Relaxed crystal structures

Ti2CN (R-3m), relaxed in r2SCAN:
{"group": "R-3m", "cell": {"a": 3.027, "c": 29.669}, "sites": [["Ti", "3a", 0, 0, 0], ["Ti", "3b", 0, 0, 0.5], ["Ti", "6c", 0, 0, 0.2503], ["C", "6c", 0, 0, 0.3761], ["N", "6c", 0, 0, 0.1263]]}
